Relaxed structures from a DFT study of these cases:
- methoxo(methyl)bis(methylcyclopentadienyl)hafnium adsorbed on a full inhibitor layer of ethanol (bound by EtOH → C2H5O* + ½ H2; 4.7 per nm²) on bare Cu(111)
- the reaction [C2H5O]* + Hf(MeCp)2Me(OMe) → Me* + [C2H5O]Hf(MeCp)2(OMe) (Hf(MeCp)2Me(OMe) = methoxo(methyl)bis(methylcyclopentadienyl)hafnium) at a full inhibitor layer of ethanol (bound by EtOH → C2H5O* + ½ H2; 4.7 per nm²) on bare Cu(111)
- the reaction Hf(MeCp)2Me(OMe) → Hf(MeCp)2(OMe)* + Me* (Hf(MeCp)2Me(OMe) = methoxo(methyl)bis(methylcyclopentadienyl)hafnium) at a full inhibitor layer of ethanol (bound by EtOH → C2H5O* + ½ H2; 4.7 per nm²) on bare Cu(111)
- methoxo(methyl)bis(methylcyclopentadienyl)hafnium adsorbed on a full inhibitor layer of ethanol (bound by EtOH → C2H5O* + ½ H2; 4.7 per nm²), less one molecule per cell, on bare Cu(111)
- the reaction [C2H5O]* + Hf(MeCp)2Me(OMe) → Me* + [C2H5O]Hf(MeCp)2(OMe) (Hf(MeCp)2Me(OMe) = methoxo(methyl)bis(methylcyclopentadienyl)hafnium) at a full inhibitor layer of ethanol (bound by EtOH → C2H5O* + ½ H2; 4.7 per nm²), less one molecule per cell, on bare Cu(111)

They can include metastable forms and reference structures, such as a clean host or a free molecule. Learned potentials proposed many of the starting structures, and made any amorphous part.

A slab (C26Cu108H50HfO7), relaxed in r2SCAN+rVV10 with the first 54 atoms held:
192
Lattice="13.0813 0 0 -6.5407 11.3288 0 0 0 27.5" pbc="T T F"
Cu 2.907 0 6
Cu 7.267 0 6
Cu 11.628 0 6
Cu 0.727 1.259 6
Cu 5.087 1.259 6
Cu 9.448 1.259 6
Cu -1.454 2.518 6
Cu 2.907 2.518 6
Cu 7.267 2.518 6
Cu 0.727 3.776 6
Cu 5.087 3.776 6
Cu 9.448 3.776 6
Cu -1.454 5.035 6
Cu 2.907 5.035 6
Cu 7.267 5.035 6
Cu -3.634 6.294 6
Cu 0.727 6.294 6
Cu 5.087 6.294 6
Cu -1.454 7.553 6
Cu 2.907 7.553 6
Cu 7.267 7.553 6
Cu -3.634 8.811 6
Cu 0.727 8.811 6
Cu 5.087 8.811 6
Cu -5.814 10.07 6
Cu -1.453 10.07 6
Cu 2.907 10.07 6
Cu 1.454 0 8.055
Cu 5.814 0 8.055
Cu 10.174 0 8.055
Cu -0.727 1.259 8.055
Cu 3.634 1.259 8.055
Cu 7.994 1.259 8.055
Cu 1.454 2.518 8.055
Cu 5.814 2.518 8.055
Cu 10.174 2.518 8.055
Cu -0.727 3.776 8.055
Cu 3.634 3.776 8.055
Cu 7.994 3.776 8.055
Cu -2.907 5.035 8.055
Cu 1.454 5.035 8.055
Cu 5.814 5.035 8.055
Cu -0.727 6.294 8.055
Cu 3.634 6.294 8.055
Cu 7.994 6.294 8.055
Cu -2.907 7.553 8.055
Cu 1.454 7.553 8.055
Cu 5.814 7.553 8.055
Cu -5.087 8.811 8.055
Cu -0.727 8.811 8.055
Cu 3.634 8.811 8.055
Cu -2.907 10.07 8.055
Cu 1.454 10.07 8.055
Cu 5.814 10.07 8.055
Cu 2.181 1.248 10.097
Cu 6.519 1.237 10.12
Cu 10.888 1.229 10.133
Cu -0.014 2.507 10.062
Cu 4.344 2.491 10.088
Cu 8.722 2.491 10.092
Cu 2.185 3.758 10.129
Cu 6.54 3.781 10.095
Cu 10.892 3.774 10.073
Cu -0.016 5.036 10.096
Cu 4.329 5.017 10.089
Cu 8.708 5.027 10.109
Cu 2.165 6.279 10.095
Cu 6.54 6.28 10.087
Cu -0.002 7.536 10.116
Cu 8.713 7.528 10.087
Cu 4.349 7.551 10.118
Cu -2.17 8.794 10.078
Cu 2.182 8.795 10.129
Cu 6.539 8.79 10.11
Cu -4.375 10.077 10.126
Cu 0.006 10.062 10.1
Cu 4.362 10.064 10.113
Cu -2.188 11.313 10.119
Cu 2.179 11.319 10.095
Cu 6.526 11.309 10.09
Cu -2.203 6.295 10.156
Cu 7.24 0.036 12.144
Cu 0.7 1.285 12.071
Cu -1.46 2.533 12.119
Cu 7.261 2.537 12.096
Cu 0.683 3.738 12.09
Cu 9.454 3.747 12.097
Cu 5.083 3.776 12.089
Cu 0.665 6.226 12.147
Cu 5.077 6.252 12.073
Cu 7.251 7.561 12.115
Cu -3.64 8.796 12.057
Cu 0.778 8.798 12.122
Cu 2.93 10.03 12.129
Cu -1.479 10.089 12.098
Cu 11.632 0.074 12.177
Cu 5.137 1.283 12.167
Cu 9.467 1.312 12.201
Cu 2.857 2.549 12.181
Cu -1.473 4.992 12.152
Cu 2.924 4.985 12.184
Cu 7.225 4.962 12.185
Cu -3.595 6.258 12.206
Cu -1.492 7.488 12.188
Cu 2.924 7.541 12.176
Cu 5.055 8.727 12.157
Cu -5.775 10.06 12.158
Cu -3.677 11.272 12.181
O 3.646 1.239 13.518
O 2.111 6.282 13.547
O 7.923 6.303 13.522
O -0.697 8.858 13.482
O 5.778 10.028 13.496
O 2.188 11.271 13.521
H -2.073 4.277 14.617
H 0.542 3.261 14.731
H 5.179 2.952 14.838
H -0.811 5.492 14.845
H -2.862 9.701 14.772
C 3.765 1.338 14.932
C 7.622 6.385 14.908
C -0.797 9.132 14.87
C 5.861 9.919 14.914
C 2.208 11.279 14.938
H 3.498 3.468 15.023
H 6.899 4.37 15.017
H 4.268 5.761 15.036
C 2.167 6.234 14.96
H 6.64 6.865 15.023
H -5.127 9.45 14.969
H 6.917 1.07 15.095
H 11.466 1.745 15.106
H 3.898 7.488 15.129
H -0.422 10.147 15.056
H -5.495 11.182 15.086
H 8.383 2.058 15.188
H -2.599 7.997 15.175
H 5.539 8.913 15.209
H 9.79 0.029 15.27
H 4.477 0.578 15.278
C 4.232 2.718 15.333
C -1.683 5.026 15.323
H 1.812 5.25 15.296
C -2.229 9.012 15.34
H 1.823 10.317 15.302
H 2.792 1.119 15.387
H -2.448 5.804 15.429
H 1.476 6.985 15.369
H 8.364 7.034 15.392
H -0.143 8.437 15.413
C -5.815 10.184 15.397
H 5.164 10.635 15.359
C 7.939 1.104 15.487
H 8.593 4.549 15.512
C 7.606 5.015 15.547
C 3.574 6.496 15.454
C 0.281 2.769 15.66
C -0.862 1.95 15.858
H 4.376 2.787 16.416
H -2.318 9.257 16.403
H 3.628 6.449 16.546
H -5.757 10.127 16.489
H 7.896 1.067 16.579
H 7.29 5.088 16.593
C 0.987 2.83 16.876
H -0.787 7.125 16.909
H 1.898 3.378 17.057
C -0.857 1.483 17.192
Hf -1.226 3.994 17.28
H 10.23 0.744 17.435
H 9.29 6.202 17.532
O 10.056 3.391 17.665
C -0.775 6.438 17.739
H 4.949 10.855 17.664
C 11.23 0.576 17.835
C 0.27 2.059 17.83
H 8.025 3.254 17.848
H 1.343 5.752 17.785
C 0.346 5.707 18.196
H -3.263 7.73 18.229
C -3.279 6.65 18.388
C 8.931 3.234 18.463
C -1.892 6.114 18.546
H 11.194 0.735 18.914
H 0.554 1.892 18.86
H 8.957 2.271 18.99
H 8.85 4.03 19.215
C -0.076 4.913 19.29
H 9.203 6.45 19.276
C -1.451 5.168 19.503
H 0.545 4.249 19.872
H -2.071 4.704 20.257

A slab (C12Cu108H30O6), relaxed in r2SCAN+rVV10 with the first 54 atoms held:
156
Lattice="13.0813 0 0 -6.5407 11.3288 0 0 0 25" pbc="T T F"
Cu 2.907 0 6
Cu 7.267 0 6
Cu 11.628 0 6
Cu 0.727 1.259 6
Cu 5.087 1.259 6
Cu 9.448 1.259 6
Cu -1.454 2.518 6
Cu 2.907 2.518 6
Cu 7.267 2.518 6
Cu 0.727 3.776 6
Cu 5.087 3.776 6
Cu 9.448 3.776 6
Cu -1.454 5.035 6
Cu 2.907 5.035 6
Cu 7.267 5.035 6
Cu -3.634 6.294 6
Cu 0.727 6.294 6
Cu 5.087 6.294 6
Cu -1.454 7.553 6
Cu 2.907 7.553 6
Cu 7.267 7.553 6
Cu -3.634 8.811 6
Cu 0.727 8.811 6
Cu 5.087 8.811 6
Cu -5.814 10.07 6
Cu -1.453 10.07 6
Cu 2.907 10.07 6
Cu 1.454 0 8.056
Cu 5.814 0 8.056
Cu 10.174 0 8.056
Cu -0.727 1.259 8.056
Cu 3.634 1.259 8.056
Cu 7.994 1.259 8.056
Cu 1.454 2.518 8.056
Cu 5.814 2.518 8.056
Cu 10.174 2.518 8.056
Cu -0.727 3.776 8.056
Cu 3.634 3.776 8.056
Cu 7.994 3.776 8.056
Cu -2.907 5.035 8.056
Cu 1.454 5.035 8.056
Cu 5.814 5.035 8.056
Cu -0.727 6.294 8.056
Cu 3.634 6.294 8.056
Cu 7.994 6.294 8.056
Cu -2.907 7.553 8.056
Cu 1.454 7.553 8.056
Cu 5.814 7.553 8.056
Cu -5.087 8.811 8.056
Cu -0.727 8.811 8.056
Cu 3.634 8.811 8.056
Cu -2.907 10.07 8.056
Cu 1.454 10.07 8.056
Cu 5.814 10.07 8.056
Cu 2.179 1.248 10.094
Cu 6.517 1.234 10.121
Cu 10.885 1.237 10.128
Cu -0.015 2.511 10.067
Cu 4.344 2.487 10.091
Cu 8.72 2.493 10.094
Cu 2.183 3.758 10.134
Cu 6.537 3.779 10.091
Cu 10.892 3.772 10.066
Cu -0.007 5.036 10.096
Cu 4.329 5.017 10.089
Cu 8.709 5.024 10.1
Cu -2.205 6.294 10.14
Cu 2.166 6.278 10.095
Cu 6.541 6.284 10.09
Cu 0.002 7.533 10.113
Cu 8.71 7.526 10.095
Cu 4.353 7.555 10.119
Cu -2.17 8.796 10.083
Cu 2.179 8.796 10.125
Cu 6.54 8.79 10.124
Cu -4.377 10.077 10.126
Cu 0.002 10.059 10.109
Cu 4.362 10.061 10.11
Cu -2.185 11.309 10.128
Cu 2.18 11.321 10.093
Cu 6.528 11.311 10.085
Cu 7.246 0.026 12.143
Cu 11.618 0.084 12.141
Cu 0.697 1.29 12.07
Cu -1.46 2.542 12.132
Cu 7.261 2.534 12.093
Cu 0.682 3.74 12.113
Cu 9.463 3.749 12.095
Cu 5.084 3.772 12.089
Cu -1.466 4.992 12.124
Cu 5.081 6.253 12.072
Cu 7.247 7.563 12.149
Cu -3.649 8.797 12.059
Cu 0.774 8.786 12.131
Cu 2.926 10.025 12.121
Cu -1.481 10.084 12.129
Cu 5.144 1.279 12.182
Cu 9.461 1.318 12.208
Cu 2.859 2.547 12.175
Cu 2.925 4.983 12.185
Cu 7.227 4.961 12.16
Cu -3.591 6.249 12.198
Cu 0.673 6.22 12.164
Cu -1.488 7.477 12.162
Cu 2.929 7.545 12.159
Cu 5.059 8.732 12.182
Cu -5.783 10.07 12.169
Cu -3.683 11.272 12.172
O 3.627 1.225 13.508
O 2.164 6.306 13.539
O 7.945 6.259 13.523
O -0.719 8.805 13.487
O 5.749 10.105 13.489
O 2.197 11.254 13.517
H -2.798 7.775 14.817
H -2.901 9.539 14.827
C 3.585 1.303 14.926
H 7.317 4.012 14.866
H 4.356 5.621 14.911
C 7.792 6.101 14.929
C -0.896 8.76 14.898
C 5.804 10.278 14.902
C 2.126 11.175 14.932
H 6.644 0.573 15.014
H 3.542 3.445 15.008
H 9.046 4.352 15.031
C 2.316 6.318 14.951
H 4.188 7.38 14.959
H -5.136 10.374 14.991
H 12.199 0.014 15.126
H 5.17 2.752 15.065
H 2.542 1.186 15.249
H 7.878 1.823 15.215
H 6.771 6.4 15.203
C -2.365 8.683 15.246
H 7.286 8.749 15.198
H 1.894 10.137 15.21
H 9.651 0.091 15.348
H 4.16 0.464 15.341
C 8.047 4.671 15.345
C 3.773 6.442 15.341
H -0.367 7.882 15.287
H -0.44 9.655 15.339
C 4.14 2.623 15.41
H 1.881 5.394 15.355
H 8.486 6.779 15.438
H 1.746 7.162 15.358
H 4.971 9.724 15.354
C 7.131 9.801 15.445
C 7.616 0.794 15.467
H -2.517 8.67 16.329
H 7.964 4.557 16.429
H 3.889 6.419 16.428
H 4.124 2.678 16.502
H 7.181 9.921 16.53
H 7.525 0.711 16.554

A slab (C26Cu108H50HfO7), relaxed in r2SCAN+rVV10 with the first 54 atoms held:
192
Lattice="13.0813 0 0 -6.5407 11.3288 0 0 0 27.5" pbc="T T F"
Cu 2.907 0 6
Cu 7.267 0 6
Cu 11.628 0 6
Cu 0.727 1.259 6
Cu 5.087 1.259 6
Cu 9.448 1.259 6
Cu -1.454 2.518 6
Cu 2.907 2.518 6
Cu 7.267 2.518 6
Cu 0.727 3.776 6
Cu 5.087 3.776 6
Cu 9.448 3.776 6
Cu -1.454 5.035 6
Cu 2.907 5.035 6
Cu 7.267 5.035 6
Cu -3.634 6.294 6
Cu 0.727 6.294 6
Cu 5.087 6.294 6
Cu -1.454 7.553 6
Cu 2.907 7.553 6
Cu 7.267 7.553 6
Cu -3.634 8.811 6
Cu 0.727 8.811 6
Cu 5.087 8.811 6
Cu -5.814 10.07 6
Cu -1.453 10.07 6
Cu 2.907 10.07 6
Cu 1.454 0 8.055
Cu 5.814 0 8.055
Cu 10.174 0 8.055
Cu -0.727 1.259 8.055
Cu 3.634 1.259 8.055
Cu 7.994 1.259 8.055
Cu 1.454 2.518 8.055
Cu 5.814 2.518 8.055
Cu 10.174 2.518 8.055
Cu -0.727 3.776 8.055
Cu 3.634 3.776 8.055
Cu 7.994 3.776 8.055
Cu -2.907 5.035 8.055
Cu 1.454 5.035 8.055
Cu 5.814 5.035 8.055
Cu -0.727 6.294 8.055
Cu 3.634 6.294 8.055
Cu 7.994 6.294 8.055
Cu -2.907 7.553 8.055
Cu 1.454 7.553 8.055
Cu 5.814 7.553 8.055
Cu -5.087 8.811 8.055
Cu -0.727 8.811 8.055
Cu 3.634 8.811 8.055
Cu -2.907 10.07 8.055
Cu 1.454 10.07 8.055
Cu 5.814 10.07 8.055
Cu 2.18 1.25 10.09
Cu 6.521 1.235 10.131
Cu 10.884 1.23 10.113
Cu -0.004 2.532 10.103
Cu 4.349 2.493 10.092
Cu 8.718 2.489 10.089
Cu 2.17 3.764 10.147
Cu 6.543 3.778 10.094
Cu 10.887 3.767 10.065
Cu -0.006 5.022 10.094
Cu 4.33 5.02 10.107
Cu 8.709 5.026 10.101
Cu -2.2 6.3 10.138
Cu 2.171 6.273 10.083
Cu 6.547 6.278 10.095
Cu -0.001 7.534 10.113
Cu 8.708 7.529 10.094
Cu 4.374 7.557 10.103
Cu -2.174 8.803 10.086
Cu 2.166 8.806 10.108
Cu 6.535 8.789 10.13
Cu -4.377 10.077 10.128
Cu -0.001 10.065 10.113
Cu 4.361 10.054 10.109
Cu -2.182 11.315 10.134
Cu 2.174 11.318 10.069
Cu 6.529 11.313 10.075
Cu 11.619 0.063 12.119
Cu 0.7 1.277 12.063
Cu 2.883 2.54 12.134
Cu 7.269 2.528 12.109
Cu 11.592 2.516 12.116
Cu 9.449 3.719 12.094
Cu 5.094 3.776 12.092
Cu -1.495 4.992 12.093
Cu 0.71 6.293 12.105
Cu 5.07 6.281 12.097
Cu 2.922 7.547 12.085
Cu 7.238 7.57 12.148
Cu -3.646 8.8 12.065
Cu 0.792 8.776 12.147
Cu -1.465 10.093 12.134
Cu 2.889 10.076 12.116
Cu 7.31 0.021 12.163
Cu 9.428 1.242 12.192
Cu 5.172 1.272 12.209
Cu 0.646 3.713 12.218
Cu 2.976 5.039 12.202
Cu 7.232 4.955 12.169
Cu -3.595 6.254 12.191
Cu -1.491 7.482 12.168
Cu 5.034 8.745 12.215
Cu -5.789 10.061 12.164
Cu -3.683 11.264 12.179
O 3.605 1.246 13.49
O 1.425 5.064 13.52
O 7.94 6.272 13.506
O -0.709 8.811 13.495
O 5.782 10.159 13.511
C 2.241 11.206 13.825
H 2.811 10.319 14.156
H 9.249 0.732 14.332
H 1.241 11.092 14.266
H 11.244 1.886 14.679
H -0.029 0.229 14.821
H 2.265 7.271 14.768
C 3.465 1.358 14.903
H 3.372 3.501 14.884
H -1.461 4.306 14.914
H 6.034 4.956 14.923
C 1.298 5.354 14.91
C 7.791 6.2 14.92
H 5.7 6.693 14.854
C -0.792 8.817 14.913
C 5.988 10.594 14.855
H -2.321 7.307 15.037
H -2.936 8.967 14.954
H 8.029 2.636 15.114
H 5 2.843 15.123
H 9.921 3.923 15.135
H 0.29 5.75 15.092
H -5.339 9.396 15.107
H 2.406 1.21 15.157
H 3.35 5.946 15.206
H 8.44 5.399 15.291
C 6.352 5.933 15.298
H 0.007 8.181 15.318
H -0.61 9.841 15.269
H 5.014 10.77 15.329
H 4.04 0.551 15.376
C 3.946 2.71 15.376
C 2.346 6.349 15.356
H 8.142 7.142 15.355
C -2.148 8.333 15.377
H 1.389 4.416 15.474
C -2.169 3.802 15.578
C 6.803 9.59 15.634
C 11.273 2.334 15.688
H 6.264 8.648 15.745
H 6.57 0.517 15.838
H -0.771 2.229 16.04
C 7.606 2.464 16.095
H 3.009 9.793 16.197
H 6.22 5.946 16.384
H 2.223 6.603 16.413
C 6.854 1.337 16.479
O 10.431 1.624 16.544
H 3.84 2.812 16.459
H -2.224 8.36 16.468
H -2.152 4.29 16.556
H 7.039 9.975 16.629
C 7.734 3.304 17.226
C 2.844 10.044 17.234
H 8.278 4.237 17.267
H 0.634 9.909 17.43
Hf 9.01 1.165 17.773
C 6.496 1.496 17.845
C 1.594 10.108 17.883
H 4.903 10.454 17.988
C 3.843 10.378 18.183
C 7.025 2.72 18.307
H 5.907 0.806 18.432
H -1.734 3.352 18.944
H 9.796 4.193 19.082
C 1.823 10.489 19.229
O 9.733 2.128 19.332
C 3.219 10.63 19.424
C 10.386 3.351 19.476
C 6.848 3.298 19.671
H 5.928 3.888 19.718
H 7.677 3.953 19.938
H 1.069 10.63 19.991
H 6.782 2.517 20.43
H 11.385 0.155 20.522
H 10.584 3.55 20.536
C 3.898 10.974 20.704
H 9.82 0.305 21.311
H 4.105 10.068 21.282

A slab (C11Cu108H28O5), relaxed in r2SCAN+rVV10 with the first 54 atoms held:
152
Lattice="13.0813 0 0 -6.5407 11.3288 0 0 0 27.5" pbc="T T F"
Cu 2.907 0 6
Cu 7.267 0 6
Cu 11.628 0 6
Cu 0.727 1.259 6
Cu 5.087 1.259 6
Cu 9.448 1.259 6
Cu -1.454 2.518 6
Cu 2.907 2.518 6
Cu 7.267 2.518 6
Cu 0.727 3.776 6
Cu 5.087 3.776 6
Cu 9.448 3.776 6
Cu -1.454 5.035 6
Cu 2.907 5.035 6
Cu 7.267 5.035 6
Cu -3.634 6.294 6
Cu 0.727 6.294 6
Cu 5.087 6.294 6
Cu -1.454 7.553 6
Cu 2.907 7.553 6
Cu 7.267 7.553 6
Cu -3.634 8.811 6
Cu 0.727 8.811 6
Cu 5.087 8.811 6
Cu -5.814 10.07 6
Cu -1.453 10.07 6
Cu 2.907 10.07 6
Cu 1.454 0 8.055
Cu 5.814 0 8.055
Cu 10.174 0 8.055
Cu -0.727 1.259 8.055
Cu 3.634 1.259 8.055
Cu 7.994 1.259 8.055
Cu 1.454 2.518 8.055
Cu 5.814 2.518 8.055
Cu 10.174 2.518 8.055
Cu -0.727 3.776 8.055
Cu 3.634 3.776 8.055
Cu 7.994 3.776 8.055
Cu -2.907 5.035 8.055
Cu 1.454 5.035 8.055
Cu 5.814 5.035 8.055
Cu -0.727 6.294 8.055
Cu 3.634 6.294 8.055
Cu 7.994 6.294 8.055
Cu -2.907 7.553 8.055
Cu 1.454 7.553 8.055
Cu 5.814 7.553 8.055
Cu -5.087 8.811 8.055
Cu -0.727 8.811 8.055
Cu 3.634 8.811 8.055
Cu -2.907 10.07 8.055
Cu 1.454 10.07 8.055
Cu 5.814 10.07 8.055
Cu 2.177 1.248 10.093
Cu 6.524 1.231 10.126
Cu 10.885 1.228 10.119
Cu -0.006 2.527 10.101
Cu 4.348 2.492 10.088
Cu 8.722 2.487 10.09
Cu 2.169 3.76 10.142
Cu 6.544 3.777 10.089
Cu 10.89 3.765 10.066
Cu -0.007 5.022 10.097
Cu 4.33 5.017 10.101
Cu 8.711 5.023 10.101
Cu -2.198 6.297 10.14
Cu 2.167 6.271 10.084
Cu 6.547 6.28 10.095
Cu 0 7.533 10.12
Cu 8.708 7.525 10.097
Cu 4.369 7.552 10.096
Cu -2.174 8.799 10.085
Cu 2.166 8.809 10.116
Cu 6.535 8.789 10.13
Cu -4.38 10.077 10.13
Cu -0.001 10.063 10.114
Cu 4.354 10.057 10.118
Cu -2.185 11.312 10.129
Cu 2.176 11.317 10.077
Cu 6.524 11.307 10.081
Cu 11.617 0.061 12.144
Cu 0.695 1.267 12.068
Cu 2.888 2.537 12.133
Cu 7.27 2.53 12.099
Cu 11.592 2.513 12.125
Cu 9.455 3.719 12.098
Cu 5.099 3.775 12.086
Cu -1.493 4.989 12.101
Cu 0.707 6.292 12.121
Cu 5.068 6.274 12.092
Cu 2.914 7.544 12.086
Cu -3.647 8.799 12.064
Cu -1.469 10.093 12.126
Cu 7.309 0.02 12.167
Cu 9.432 1.243 12.199
Cu 5.171 1.269 12.185
Cu 0.647 3.699 12.2
Cu 2.982 5.032 12.189
Cu 7.232 4.958 12.162
Cu -3.594 6.249 12.191
Cu -1.492 7.482 12.174
Cu 7.239 7.566 12.153
Cu 5.023 8.731 12.184
Cu 0.789 8.776 12.157
Cu -5.788 10.063 12.174
Cu 2.876 10.084 12.153
Cu -3.682 11.267 12.181
O 3.631 1.255 13.494
O 1.44 5.023 13.493
O 7.951 6.258 13.512
O -0.721 8.83 13.492
O 5.739 10.067 13.497
C 2.195 11.253 13.868
H 9.211 0.811 14.312
H 2.729 10.379 14.275
H 1.179 11.209 14.29
C 3.612 1.366 14.911
H 4.019 3.478 14.931
C 1.387 5.154 14.909
H 5.864 5.269 14.892
C 7.848 6.097 14.921
H 2.047 7.204 14.909
C -0.826 8.871 14.909
H -2.959 9.166 14.904
C 5.752 10.193 14.916
H 5.462 2.463 15.043
H -2.451 7.474 15.021
H -5.236 10.663 15.037
H 3.348 6.025 15.108
H 5.91 7.029 15.058
H 2.569 1.46 15.238
H 8.336 5.154 15.197
H 0.349 5.365 15.198
H 7.481 8.94 15.18
H 5.414 11.203 15.181
H 4.014 0.438 15.339
H -0.088 8.18 15.336
H 5.033 9.479 15.338
H -0.572 9.882 15.253
C 4.422 2.559 15.369
H 1.668 4.193 15.358
C 6.401 6.098 15.361
C 2.314 6.253 15.382
H 8.399 6.912 15.407
C -2.222 8.491 15.351
C 7.141 9.94 15.46
H 6.322 5.998 16.447
H -2.318 8.539 16.439
H 4.401 2.652 16.458
H 2.256 6.372 16.467
H 7.159 10.026 16.549

A molecule (C15H22HfO2), relaxed in r2SCAN+rVV10:
40
C15H22HfO2
C 3.041 0.971 -0.911
C 2.096 0.338 -1.917
O 0.764 0.45 -1.507
H 2.937 0.49 0.063
H 2.808 2.031 -0.79
H 4.079 0.881 -1.24
H 2.207 0.83 -2.893
H 2.366 -0.719 -2.064
Hf -0.46 -0.31 -0.173
C -0.936 -2.606 0.782
C 0.404 -2.353 1.156
C 0.925 -2.202 2.543
C 1.161 -2.263 -0.033
C 0.304 -2.513 -1.136
C -0.992 -2.732 -0.633
H -1.764 -2.73 1.465
H 1.743 -1.483 2.576
H 1.295 -3.16 2.917
H 0.147 -1.852 3.222
H 2.217 -2.044 -0.085
H 0.589 -2.504 -2.178
H -1.87 -2.958 -1.216
C -2.35 1.234 0.522
C -1.792 1.811 -0.645
C -1.075 3.116 -0.754
C -2.061 0.92 -1.714
C -2.766 -0.193 -1.212
C -2.941 -0.003 0.183
H -2.301 1.659 1.514
H -0.85 3.527 0.23
H -1.682 3.85 -1.29
H -0.136 2.999 -1.299
H -1.732 1.054 -2.733
H -3.122 -1.03 -1.791
H -3.445 -0.676 0.86
C 0.645 1.671 2.052
O 0.352 0.46 1.434
H 1.221 1.497 2.969
H -0.265 2.219 2.331
H 1.238 2.322 1.397
